Relaxed structures from a DFT study of B on In's site at the antiphase boundary on (110) in InAs (F-43m)

They can include metastable forms and reference structures, such as a clean host or a free molecule. Learned potentials proposed many of the starting structures, and made any amorphous part.

A guest at one site (As64BIn63), relaxed in r2SCAN:
128
Lattice="8.6396 -6.1091 0 8.6396 6.1091 0 0 0 34.6394" pbc="T T T"
In 6.477 -2.778 1.112
In 10.804 -2.778 1.112
As 4.337 -1.225 1.059
As 8.641 -1.246 1.051
As 12.944 -1.225 1.059
In 6.475 3.358 1.134
In 10.806 3.358 1.134
As 8.641 4.88 1.135
In 4.382 0.288 3.234
In 8.641 0.302 3.192
In 12.899 0.287 3.234
In 8.641 -5.833 3.33
As 6.461 -4.337 3.265
As 10.82 -4.337 3.265
As 6.518 1.878 3.333
As 10.763 1.878 3.333
As 8.641 -1.241 5.334
As 4.398 -1.299 5.353
As 12.884 -1.299 5.353
In 6.564 -2.864 5.457
In 10.718 -2.864 5.457
In 6.504 3.45 5.51
In 10.777 3.45 5.509
As 8.641 5.117 5.718
B 8.641 -5.886 7.501
As 6.82 -4.684 7.506
As 10.462 -4.684 7.505
As 6.422 1.711 7.54
As 10.861 1.711 7.54
In 4.232 0.097 7.583
In 13.051 0.097 7.583
In 8.641 0.152 7.583
In 8.641 4.763 9.298
As 6.557 -3.379 9.609
As 10.724 -3.379 9.609
In 4.366 -1.769 9.614
In 12.915 -1.769 9.614
In 8.641 -1.699 9.644
As 6.567 2.967 9.636
As 10.715 2.967 9.636
As 4.375 -0.301 11.839
As 12.907 -0.301 11.839
In 2.163 1.178 11.801
In 15.119 1.178 11.801
In 6.516 1.276 11.766
In 10.766 1.276 11.767
As 8.641 5.776 11.781
As 8.641 -0.296 11.885
As 6.476 -3.353 13.947
As 10.805 -3.353 13.947
In 4.341 -1.788 14.023
In 8.641 -1.824 14.037
In 12.94 -1.788 14.023
As 6.466 2.786 13.953
As 10.815 2.786 13.953
In 8.641 4.288 13.979
In 2.16 1.243 16.125
In 15.12 1.243 16.125
In 6.481 1.253 16.123
In 10.8 1.253 16.123
As 4.325 -0.282 16.195
As 8.64 -0.283 16.189
As 12.956 -0.282 16.195
As 8.64 5.818 16.151
As 6.483 -3.341 18.296
As 10.797 -3.341 18.296
As 6.481 2.773 18.296
As 10.799 2.773 18.296
In 8.64 4.307 18.34
In 4.323 -1.81 18.364
In 8.64 -1.804 18.365
In 12.957 -1.81 18.364
As 4.321 -0.286 20.539
As 8.64 -0.285 20.542
As 12.958 -0.286 20.539
In 2.159 1.243 20.455
In 6.481 1.246 20.456
In 10.799 1.246 20.456
In 15.12 1.243 20.455
As 8.64 5.82 20.528
As 6.48 -3.361 22.624
As 10.799 -3.361 22.624
As 6.479 2.752 22.626
As 10.8 2.752 22.626
In 4.321 -1.836 22.706
In 8.639 -1.837 22.707
In 12.958 -1.836 22.706
In 8.639 4.275 22.702
As 4.32 -0.194 24.853
As 8.639 -0.193 24.853
As 12.958 -0.194 24.853
In 2.16 1.388 24.898
In 6.48 1.39 24.899
In 10.799 1.39 24.899
In 15.119 1.388 24.898
As 8.639 5.914 24.856
In 6.481 -2.906 26.99
In 10.798 -2.906 26.99
As 4.321 -1.323 27.037
As 8.639 -1.322 27.037
As 12.958 -1.323 27.037
In 6.479 3.204 26.992
In 10.8 3.204 26.992
As 8.639 4.785 27.043
In 8.64 -5.795 29.199
In 4.322 0.319 29.183
In 8.64 0.322 29.181
In 12.957 0.319 29.183
As 6.481 -4.27 29.262
As 10.799 -4.27 29.262
As 6.48 1.845 29.268
As 10.799 1.845 29.268
As 4.324 -1.233 31.348
As 8.64 -1.228 31.349
As 12.956 -1.233 31.348
In 6.484 -2.764 31.428
In 10.796 -2.764 31.428
In 6.482 3.351 31.438
In 10.798 3.351 31.438
As 8.64 4.883 31.38
In 4.328 0.29 33.522
In 8.64 0.292 33.527
In 12.952 0.29 33.522
In 8.64 -5.825 33.576
As 6.479 -4.296 33.584
As 10.801 -4.296 33.584
As 6.482 1.83 33.602
As 10.799 1.83 33.602

A guest at one site (As64BIn63), relaxed in r2SCAN:
128
Lattice="8.6396 -6.1091 0 8.6396 6.1091 0 0 0 34.6394" pbc="T T T"
As 8.616 -1.287 1.059
As 12.984 -1.287 1.059
As 4.287 -1.186 1.105
In 10.8 3.351 1.109
As 8.674 4.923 1.105
In 6.418 -2.782 1.165
In 10.8 -2.771 1.247
In 6.543 3.327 1.165
In 8.678 -5.743 3.276
As 6.414 -4.383 3.296
In 8.726 0.167 3.253
In 12.873 0.167 3.253
In 4.282 0.366 3.276
As 6.546 1.727 3.296
As 10.8 1.802 3.262
As 10.8 -4.088 3.622
As 9.017 -1.515 5.327
As 12.583 -1.515 5.327
As 4.402 -1.276 5.319
As 8.559 4.833 5.319
In 6.622 -2.781 5.391
B 10.8 -2.764 5.368
In 6.339 3.329 5.391
In 10.8 3.382 5.392
As 10.8 -4.164 7.102
In 8.713 -5.868 7.477
As 6.444 -4.444 7.474
In 8.709 0.065 7.5
In 12.89 0.064 7.5
In 4.247 0.241 7.477
As 6.516 1.665 7.474
As 10.8 1.724 7.506
As 10.8 -3.245 9.463
As 6.413 -3.238 9.618
In 8.616 -1.699 9.611
In 12.985 -1.699 9.611
In 4.266 -1.601 9.577
As 6.548 2.871 9.618
In 8.696 4.508 9.577
As 10.8 2.863 9.676
In 2.161 1.243 11.687
In 6.504 1.244 11.776
In 10.8 1.202 11.798
In 15.097 1.244 11.776
As 4.33 -0.268 11.861
As 8.637 -0.317 11.87
As 12.964 -0.317 11.871
As 8.632 5.841 11.861
As 10.801 -3.343 13.899
As 10.801 2.777 13.948
As 6.471 -3.331 13.953
In 4.317 -1.791 14.026
In 8.642 -1.814 14.041
In 12.959 -1.814 14.042
As 6.49 2.778 13.953
In 8.644 4.318 14.026
In 2.161 1.255 16.096
In 6.487 1.251 16.126
In 10.801 1.257 16.129
In 15.115 1.251 16.126
As 4.321 -0.275 16.193
As 8.645 -0.283 16.198
As 12.956 -0.283 16.198
As 8.64 5.834 16.193
As 6.479 -3.335 18.302
As 10.801 -3.341 18.286
As 6.482 2.774 18.302
As 10.801 2.775 18.304
In 4.321 -1.801 18.368
In 8.643 -1.806 18.372
In 12.959 -1.806 18.372
In 8.641 4.308 18.368
As 4.321 -0.283 20.548
In 2.161 1.248 20.457
In 6.483 1.248 20.463
In 10.801 1.247 20.465
In 15.118 1.248 20.463
As 8.64 5.827 20.548
As 8.642 -0.286 20.55
As 12.96 -0.286 20.55
As 6.479 -3.359 22.636
As 10.8 -3.361 22.636
As 6.482 2.751 22.636
As 10.8 2.751 22.636
In 4.32 -1.833 22.717
In 8.641 -1.836 22.718
In 12.96 -1.836 22.718
In 8.641 4.276 22.717
As 4.321 -0.192 24.867
As 8.642 -0.196 24.867
As 12.959 -0.196 24.867
In 2.161 1.391 24.916
In 6.483 1.39 24.911
In 10.8 1.389 24.911
In 15.118 1.39 24.911
As 8.64 5.917 24.867
In 6.478 -2.907 27.007
In 10.8 -2.911 27.023
In 6.483 3.202 27.007
In 10.8 3.204 27.004
As 4.32 -1.32 27.053
As 8.641 -1.326 27.052
As 12.96 -1.326 27.052
As 8.641 4.789 27.053
In 8.642 -5.789 29.203
In 4.319 0.32 29.203
In 8.644 0.314 29.199
In 12.957 0.314 29.199
As 6.477 -4.27 29.281
As 10.8 -4.265 29.308
As 6.484 1.839 29.281
As 10.8 1.843 29.279
As 4.318 -1.225 31.375
As 8.64 -1.244 31.363
As 12.961 -1.244 31.363
As 8.643 4.884 31.375
In 6.472 -2.764 31.451
In 10.8 -2.771 31.497
In 6.489 3.345 31.451
In 10.8 3.344 31.452
In 8.636 0.269 33.541
In 12.965 0.269 33.541
In 8.637 -5.81 33.553
As 6.464 -4.285 33.613
In 4.323 0.299 33.553
As 6.497 1.824 33.613
As 10.8 1.8 33.602
As 10.8 -4.285 33.683

A guest at one site (As64BIn63), relaxed in r2SCAN:
128
Lattice="8.6396 -6.1091 0 8.6396 6.1091 0 0 0 34.6394" pbc="T T T"
As 8.641 -1.257 1.018
As 4.383 -1.316 1.057
As 12.897 -1.316 1.057
In 6.558 -2.881 1.154
In 10.722 -2.881 1.154
In 6.526 3.433 1.191
In 10.755 3.433 1.191
As 8.641 5.114 1.411
B 8.64 -5.844 3.181
As 6.839 -4.587 3.234
As 10.441 -4.587 3.234
In 4.204 0.25 3.163
In 13.077 0.25 3.163
In 8.64 0.288 3.152
As 6.42 1.776 3.25
As 10.86 1.776 3.25
As 8.64 5.125 4.94
In 6.569 -2.862 5.31
In 10.712 -2.861 5.31
As 4.391 -1.309 5.269
As 12.89 -1.309 5.269
As 8.64 -1.233 5.299
In 6.526 3.465 5.288
In 10.754 3.465 5.288
In 8.64 -5.991 7.386
As 6.515 1.791 7.44
As 10.766 1.792 7.44
As 6.463 -4.433 7.481
As 10.817 -4.433 7.481
In 4.392 0.143 7.5
In 12.888 0.143 7.5
In 8.64 0.171 7.548
In 8.64 4.441 9.533
As 6.482 -3.271 9.646
As 10.799 -3.271 9.646
In 4.342 -1.659 9.608
In 8.64 -1.682 9.604
In 12.938 -1.659 9.608
As 6.473 2.878 9.643
As 10.808 2.878 9.644
In 2.16 1.213 11.798
In 6.483 1.224 11.788
In 10.798 1.224 11.788
In 15.121 1.213 11.798
As 8.64 5.799 11.825
As 4.326 -0.303 11.882
As 8.64 -0.307 11.873
As 12.955 -0.303 11.882
As 6.483 -3.342 13.962
As 10.797 -3.342 13.962
In 4.323 -1.812 14.048
In 8.64 -1.806 14.048
In 12.957 -1.812 14.048
As 6.481 2.771 13.957
As 10.8 2.771 13.957
In 8.64 4.304 14.013
In 2.159 1.246 16.139
In 15.122 1.246 16.139
In 6.481 1.25 16.137
In 10.799 1.25 16.137
As 4.322 -0.283 16.208
As 8.64 -0.283 16.209
As 12.959 -0.283 16.208
As 8.64 5.82 16.188
As 6.482 -3.34 18.313
As 10.799 -3.34 18.313
As 6.48 2.773 18.312
As 10.801 2.773 18.312
In 4.323 -1.805 18.382
In 8.64 -1.806 18.383
In 12.958 -1.805 18.382
In 8.64 4.304 18.372
In 2.16 1.245 20.475
In 6.481 1.249 20.476
In 10.8 1.249 20.476
In 15.121 1.245 20.475
As 4.322 -0.284 20.56
As 8.641 -0.284 20.56
As 12.959 -0.284 20.56
As 8.641 5.822 20.557
As 6.482 -3.359 22.646
As 10.799 -3.359 22.646
As 6.48 2.754 22.647
As 10.801 2.754 22.647
In 4.323 -1.833 22.729
In 8.641 -1.833 22.728
In 12.958 -1.833 22.729
In 8.641 4.278 22.734
As 4.322 -0.191 24.877
As 8.641 -0.189 24.874
As 12.959 -0.191 24.877
In 2.161 1.39 24.921
In 6.481 1.394 24.922
In 10.801 1.394 24.922
In 15.121 1.39 24.921
As 8.641 5.915 24.893
In 6.484 -2.903 27.013
In 10.797 -2.903 27.013
In 6.481 3.208 27.019
In 10.8 3.208 27.019
As 4.324 -1.32 27.062
As 8.641 -1.315 27.06
As 12.958 -1.32 27.062
As 8.641 4.788 27.083
In 4.329 0.325 29.207
In 8.641 0.327 29.208
In 12.952 0.325 29.207
In 8.641 -5.797 29.255
As 6.481 -4.273 29.282
As 10.8 -4.273 29.282
As 6.483 1.857 29.299
As 10.799 1.857 29.299
In 6.477 -2.772 31.449
In 10.804 -2.772 31.449
As 4.337 -1.219 31.377
As 8.641 -1.241 31.363
As 12.944 -1.219 31.377
In 6.477 3.367 31.47
In 10.804 3.367 31.47
As 8.641 4.893 31.456
In 8.641 0.307 33.516
As 6.456 -4.329 33.591
As 10.825 -4.329 33.591
In 4.382 0.285 33.571
In 12.899 0.285 33.571
In 8.641 -5.819 33.669
As 6.516 1.879 33.651
As 10.765 1.879 33.65

A guest at one site (As64BIn63), relaxed in r2SCAN:
128
Lattice="8.6396 -6.1091 0 8.6396 6.1091 0 0 0 34.6394" pbc="T T T"
B 10.8 -2.788 1.044
As 9 -1.532 1.009
As 12.6 -1.533 1.009
As 4.384 -1.278 1.009
As 8.577 4.831 1.009
In 6.598 -2.807 1.076
In 6.363 3.302 1.076
In 10.8 3.342 1.081
As 10.8 -4.048 2.822
In 8.687 -5.721 3.044
In 4.274 0.388 3.044
In 8.723 0.173 3.077
In 12.878 0.173 3.076
As 6.414 -4.37 3.197
As 6.546 1.739 3.196
As 10.8 1.801 3.231
In 10.8 -2.752 5.218
As 4.282 -1.148 5.22
As 8.679 4.961 5.22
In 6.417 -2.733 5.309
As 8.62 -1.258 5.277
As 12.98 -1.258 5.277
In 6.543 3.376 5.309
In 10.8 3.396 5.363
As 10.8 -4.385 7.419
In 8.632 -5.947 7.517
As 6.466 -4.362 7.472
In 8.637 0.147 7.529
In 12.963 0.147 7.528
In 4.329 0.162 7.517
As 6.495 1.747 7.472
As 10.8 1.731 7.481
As 10.8 -3.248 9.612
In 4.323 -1.655 9.612
In 8.639 -1.667 9.615
In 12.962 -1.667 9.615
In 8.638 4.454 9.612
As 6.475 -3.245 9.661
As 6.486 2.864 9.661
As 10.8 2.868 9.661
In 2.161 1.229 11.782
In 6.484 1.219 11.807
In 10.8 1.224 11.807
In 15.116 1.219 11.807
As 4.319 -0.297 11.887
As 8.644 -0.306 11.889
As 12.957 -0.306 11.889
As 8.642 5.812 11.887
As 6.479 -3.338 13.974
As 10.8 -3.342 13.964
As 6.482 2.771 13.974
As 10.8 2.771 13.976
In 4.319 -1.806 14.058
In 8.642 -1.81 14.06
In 12.959 -1.81 14.06
In 8.642 4.303 14.057
In 2.161 1.249 16.148
As 4.321 -0.282 16.22
As 8.641 -0.285 16.222
As 12.96 -0.285 16.221
In 6.482 1.249 16.151
In 10.8 1.248 16.153
In 15.118 1.249 16.151
As 8.64 5.827 16.22
As 6.48 -3.339 18.327
As 10.801 -3.342 18.329
As 6.482 2.77 18.327
As 10.801 2.771 18.327
In 4.32 -1.805 18.395
In 8.641 -1.808 18.396
In 12.96 -1.808 18.396
In 8.641 4.304 18.395
In 2.161 1.246 20.497
In 6.482 1.245 20.489
In 10.8 1.245 20.488
In 15.119 1.245 20.489
As 4.321 -0.285 20.574
As 8.641 -0.287 20.573
As 12.96 -0.287 20.573
As 8.64 5.824 20.574
As 6.479 -3.359 22.659
As 10.8 -3.361 22.675
In 4.32 -1.833 22.743
In 8.641 -1.837 22.741
In 12.96 -1.837 22.741
As 6.482 2.75 22.659
As 10.8 2.752 22.657
In 8.641 4.276 22.743
As 4.32 -0.189 24.891
As 8.644 -0.196 24.889
As 12.957 -0.197 24.889
In 6.484 1.388 24.933
In 10.8 1.392 24.931
In 15.116 1.388 24.933
As 8.641 5.92 24.891
In 2.161 1.394 24.96
In 6.472 -2.903 27.024
In 6.489 3.206 27.024
In 10.8 3.208 27.025
In 10.8 -2.913 27.076
As 4.319 -1.312 27.078
As 8.639 -1.329 27.071
As 12.962 -1.329 27.071
As 8.642 4.797 27.078
In 8.635 -5.775 29.225
In 4.325 0.334 29.225
In 8.636 0.308 29.214
In 12.964 0.308 29.214
As 6.464 -4.256 29.3
As 10.8 1.829 29.291
As 6.497 1.853 29.3
As 10.8 -4.262 29.37
As 8.618 -1.277 31.359
As 12.982 -1.277 31.359
As 4.288 -1.177 31.413
In 10.8 3.362 31.436
As 8.672 4.932 31.413
In 6.421 -2.77 31.487
In 6.54 3.339 31.487
In 10.8 -2.762 31.564
In 8.685 -5.733 33.594
As 6.416 -4.374 33.602
In 8.722 0.171 33.567
In 12.879 0.171 33.567
In 4.276 0.376 33.595
As 6.545 1.735 33.602
As 10.8 1.802 33.571
As 10.8 -4.064 33.919
